Relaxed surfaces of Ni4AsTe7 (P3m1)

Miller indices refer to the conventional cell with roughly a = 7.6 Å, c = 5.4 Å. A slab's termination, or an adsorbate's site, needn't be the most stable one. Unless it was free, the lattice is the bulk crystal's, which may come from another functional.

A (0001) slab (2 As, 8 Ni and 14 Te atoms), relaxed in r2SCAN with the first 12 atoms held:
24
Lattice="7.6514 0 0 -3.8257 6.6263 0 0 0 22.3975" pbc="T T F"
Te 0 4.418 5.836
Te 1.934 1.117 6
Te 5.717 1.117 6
Te 3.826 4.393 6
Ni 0 0 7.294
Ni -1.911 3.314 7.266
Ni 1.911 3.314 7.266
Ni 0 6.624 7.266
As 3.826 2.209 8.254
Te 0 2.226 8.58
Te -1.898 5.513 8.58
Te 1.898 5.513 8.58
Te 0 4.418 11.328
Te 1.925 1.111 11.491
Te 5.727 1.111 11.491
Te 3.826 4.404 11.491
Ni -1.905 3.318 12.728
Ni 1.905 3.318 12.728
Ni 0 6.617 12.728
Ni 0 0 12.765
As 3.826 2.209 13.687
Te 0 2.222 14.084
Te -1.901 5.515 14.084
Te 1.901 5.515 14.084

A (0001) slab with H added as an adsorbate (2 As, 1 H, 8 Ni and 14 Te atoms), relaxed in r2SCAN with the first 12 atoms held:
25
Lattice="7.6514 0 0 -3.8257 6.6263 0 0 0 22.3975" pbc="T T F"
Te 0 4.418 5.836
Te 1.934 1.117 6
Te 5.717 1.117 6
Te 3.826 4.393 6
Ni 0 0 7.294
Ni -1.911 3.314 7.266
Ni 1.911 3.314 7.266
Ni 0 6.624 7.266
As 3.826 2.209 8.254
Te 0 2.226 8.58
Te -1.898 5.513 8.58
Te 1.898 5.513 8.58
Te 1.912 1.104 11.45
Te 5.739 1.104 11.45
Te 3.826 4.418 11.45
Te 0 4.418 11.518
Ni 0 0 12.755
Ni 3.826 0.009 12.799
Ni 1.92 3.309 12.799
Ni 5.731 3.309 12.799
As 3.826 2.209 13.786
Te 0 2.199 14.109
Te -1.921 5.527 14.109
Te 1.921 5.527 14.109
H 3.826 2.209 15.323

A (0001) slab with H added as an adsorbate (2 As, 1 H, 8 Ni and 14 Te atoms), relaxed in r2SCAN with the first 12 atoms held:
25
Lattice="7.6514 0 0 -3.8257 6.6263 0 0 0 22.3975" pbc="T T F"
Te 0 4.418 5.836
Te 1.934 1.117 6
Te 5.717 1.117 6
Te 3.826 4.393 6
Ni 0 0 7.294
Ni -1.911 3.314 7.266
Ni 1.911 3.314 7.266
Ni 0 6.624 7.266
As 3.826 2.209 8.254
Te 0 2.226 8.58
Te -1.898 5.513 8.58
Te 1.898 5.513 8.58
Te 5.875 1.026 11.434
Te 0.091 4.365 11.414
Te 2.056 1.069 11.536
Te 3.928 4.311 11.536
Ni -1.803 3.224 12.756
Ni 1.952 3.29 12.806
Ni -3.709 6.559 12.773
Ni 0.132 6.575 12.756
As 4.324 1.921 14.024
H 2.91 2.737 14.041
Te 0.074 2.147 14.126
Te -1.793 5.453 14.082
Te 2.004 5.489 14.126

A (0001) slab with CO added as an adsorbate (2 As, 1 C, 8 Ni, 1 O and 14 Te atoms), relaxed in r2SCAN with the first 12 atoms held:
26
Lattice="7.6514 0 0 -3.8257 6.6263 0 0 0 22.3975" pbc="T T F"
Te 0 4.418 5.836
Te 1.934 1.117 6
Te 5.717 1.117 6
Te 3.826 4.393 6
Ni 0 0 7.294
Ni -1.911 3.314 7.266
Ni 1.911 3.314 7.266
Ni 0 6.624 7.266
As 3.826 2.209 8.254
Te 0 2.226 8.58
Te -1.898 5.513 8.58
Te 1.898 5.513 8.58
Te 0.003 4.407 11.421
Te 1.919 1.097 11.594
Te 5.731 1.097 11.588
Te 3.826 4.396 11.596
Ni -1.898 3.308 12.815
Ni 1.902 3.308 12.824
Ni 0 6.603 12.818
Ni 3.825 6.614 12.875
As 3.829 2.197 13.777
Te -0.002 2.219 14.184
Te -1.893 5.497 14.179
Te 1.891 5.501 14.184
C 2.731 2.116 17.137
O 2.687 3.169 17.539

A (0001) slab with CO added as an adsorbate (2 As, 1 C, 8 Ni, 1 O and 14 Te atoms), relaxed in r2SCAN with the first 12 atoms held:
26
Lattice="7.6514 0 0 -3.8257 6.6263 0 0 0 22.3975" pbc="T T F"
Te 0 2.213 5.865
Te -1.91 5.52 5.865
Te 1.91 5.52 5.865
As 3.826 2.209 6.25
Ni 0 0 7.199
Ni -1.911 3.314 7.212
Ni 1.911 3.314 7.212
Ni 0 6.624 7.212
Te 1.932 1.116 8.467
Te 5.719 1.116 8.467
Te 3.826 4.395 8.467
Te 0 4.418 8.58
Te 0 2.257 11.451
Te -1.886 5.523 11.451
Te 1.886 5.523 11.451
As 3.826 2.226 11.809
Ni 0 0.016 12.72
Ni 3.826 0.007 12.775
Ni -1.903 3.335 12.777
Ni 1.903 3.335 12.777
Te 1.923 1.127 14.027
Te 5.728 1.127 14.027
Te 3.826 4.422 14.028
Te 0 4.436 14.203
C 0 4.339 18.146
O 0 5.447 18.351
